Relaxed structures: Ir(111) on BaO-ended BaZrO3(001) (cubic perovskite structure)

The metal film is strained to fit the substrate, and the learned potential PET-MAD placed it. DFT then relaxed the substrate's upper half and the film's two nearest planes, with the rest of the film rigid.

The substrate's slab alone (12 Ba, 36 O and 12 Zr atoms), relaxed in r2SCAN+rVV10:
60
Lattice="4.1933 8.3866 0 -8.3866 8.3866 0 0 0 26.9077" pbc="T T F"
Zr -2.096 2.097 5.516
O 0 2.097 5.502
O -2.097 4.193 5.5
O 2.096 4.193 5.5
Zr -6.29 6.29 5.516
O -4.194 6.29 5.502
Zr -2.096 6.29 5.516
O 0 6.29 5.502
Zr 2.097 6.29 5.516
O -6.29 8.386 5.5
O -2.097 8.386 5.5
O 2.096 8.386 5.5
Zr -6.29 10.483 5.516
O -4.194 10.483 5.502
Zr -2.096 10.483 5.516
O 0 10.483 5.502
O -2.097 12.58 5.5
O -4.194 14.676 5.502
Ba 0 0 7.491
O -2.097 2.097 7.491
Ba -4.193 4.193 7.491
Ba 0 4.193 7.491
O -6.29 6.29 7.491
O -2.097 6.29 7.491
O 2.097 6.29 7.491
Ba -4.193 8.387 7.491
Ba 0 8.387 7.491
O -6.29 10.483 7.491
O -2.097 10.483 7.491
Ba -4.193 12.58 7.491
O -0.001 2.092 9.647
O -2.086 4.19 9.641
O 2.089 4.197 9.64
O -4.193 6.283 9.648
O 0.002 6.299 9.65
O -2.108 8.389 9.644
O 2.098 8.387 9.64
O -0.001 10.485 9.648
O -2.101 12.579 9.639
O -4.191 14.681 9.646
Zr -6.284 6.288 9.671
Zr -2.092 6.287 9.679
Zr 2.099 6.29 9.673
O -6.279 8.386 9.651
Zr -6.289 10.482 9.676
O -4.194 10.486 9.652
Zr -2.096 10.48 9.671
Zr 2.098 10.479 9.673
Ba 0.023 4.166 11.557
Ba -4.186 8.38 11.559
Ba 0.005 8.373 11.566
Ba -4.174 12.584 11.554
Ba -0.001 12.562 11.553
Ba -4.192 16.761 11.56
O -2.101 6.312 11.698
O 2.1 6.307 11.702
O -6.314 10.5 11.7
O -2.1 10.503 11.7
O 2.089 10.482 11.7
O -2.105 14.668 11.7

The substrate's slab alone (12 Ba, 36 O and 12 Zr atoms), relaxed in r2SCAN+rVV10:
60
Lattice="4.1933 8.3866 0 -8.3866 8.3866 0 0 0 26.9077" pbc="T T F"
Zr -2.096 2.097 5.516
O 0 2.097 5.502
O -2.097 4.193 5.5
O 2.096 4.193 5.5
Zr -6.29 6.29 5.516
O -4.194 6.29 5.502
Zr -2.096 6.29 5.516
O 0 6.29 5.502
Zr 2.097 6.29 5.516
O -6.29 8.386 5.5
O -2.097 8.386 5.5
O 2.096 8.386 5.5
Zr -6.29 10.483 5.516
O -4.194 10.483 5.502
Zr -2.096 10.483 5.516
O 0 10.483 5.502
O -2.097 12.58 5.5
O -4.194 14.676 5.502
Ba 0 0 7.491
O -2.097 2.097 7.491
Ba -4.193 4.193 7.491
Ba 0 4.193 7.491
O -6.29 6.29 7.491
O -2.097 6.29 7.491
O 2.097 6.29 7.491
Ba -4.193 8.387 7.491
Ba 0 8.387 7.491
O -6.29 10.483 7.491
O -2.097 10.483 7.491
Ba -4.193 12.58 7.491
O 0 2.095 9.643
O -2.096 4.193 9.643
O 2.097 4.193 9.643
O -4.193 6.288 9.643
O 0 6.288 9.643
O -6.289 8.386 9.643
O -2.096 8.386 9.643
O 2.097 8.386 9.643
O -4.193 10.482 9.643
O 0 10.482 9.643
O -2.096 12.58 9.643
O -4.193 14.675 9.643
Zr -2.098 2.1 9.67
Zr -6.291 6.294 9.67
Zr -2.098 6.294 9.67
Zr 2.095 6.294 9.67
Zr -6.291 10.487 9.67
Zr -2.098 10.487 9.67
Ba -0.007 0.018 11.556
Ba -4.2 4.212 11.556
Ba -0.007 4.212 11.556
Ba -4.2 8.405 11.556
Ba -0.007 8.405 11.556
Ba -4.2 12.598 11.556
O -2.09 6.274 11.696
O 2.103 6.274 11.696
O -6.284 10.467 11.696
O -2.09 10.467 11.696
O 2.103 10.467 11.696
O -2.09 14.66 11.696

The strained film alone (68 Ir atoms), relaxed in r2SCAN+rVV10:
68
Lattice="4.1933 8.3866 0 -8.3866 8.3866 0 0 0 26.9077" pbc="T T F"
Ir -0.386 2.104 13.899
Ir 1.34 4.078 13.899
Ir -1.373 4.571 13.899
Ir -4.086 5.064 13.899
Ir 0.353 6.544 13.899
Ir -2.36 7.038 13.899
Ir -5.073 7.531 13.899
Ir -7.786 8.024 13.899
Ir 2.08 8.518 13.899
Ir -0.633 9.011 13.899
Ir -3.346 9.504 13.899
Ir -6.06 9.998 13.899
Ir 1.093 10.984 13.899
Ir -1.62 11.478 13.899
Ir -4.333 11.971 13.899
Ir -2.606 13.944 13.899
Ir -5.32 14.438 13.899
Ir 1.094 2.568 16.092
Ir -1.619 3.061 16.092
Ir 0.107 5.035 16.092
Ir -2.606 5.528 16.092
Ir -5.319 6.021 16.092
Ir 1.834 7.008 16.092
Ir -0.879 7.501 16.092
Ir -3.593 7.995 16.092
Ir -6.306 8.488 16.092
Ir 3.561 8.981 16.092
Ir 0.847 9.474 16.092
Ir -1.866 9.968 16.092
Ir -4.579 10.461 16.092
Ir -0.139 11.941 16.092
Ir -2.853 12.434 16.092
Ir -5.566 12.928 16.092
Ir -3.839 14.901 16.092
Ir -0.14 3.526 18.28
Ir -2.853 4.019 18.28
Ir 1.587 5.499 18.28
Ir -1.126 5.992 18.28
Ir -3.84 6.486 18.28
Ir -6.553 6.979 18.28
Ir 3.314 7.472 18.28
Ir 0.6 7.966 18.28
Ir -2.113 8.459 18.28
Ir -4.826 8.952 18.28
Ir -7.539 9.446 18.28
Ir 2.327 9.939 18.28
Ir -0.386 10.432 18.28
Ir -3.1 10.926 18.28
Ir -5.813 11.419 18.28
Ir -1.373 12.899 18.28
Ir -4.086 13.392 18.28
Ir -0.386 2.046 20.494
Ir 1.34 4.019 20.494
Ir -1.373 4.512 20.494
Ir -4.086 5.006 20.494
Ir 0.354 6.486 20.494
Ir -2.36 6.979 20.494
Ir -5.073 7.472 20.494
Ir -7.786 7.966 20.494
Ir 2.08 8.459 20.494
Ir -0.633 8.952 20.494
Ir -3.346 9.446 20.494
Ir -6.06 9.939 20.494
Ir 1.094 10.926 20.494
Ir -1.62 11.419 20.494
Ir -4.333 11.912 20.494
Ir -2.606 13.886 20.494
Ir -5.32 14.379 20.494
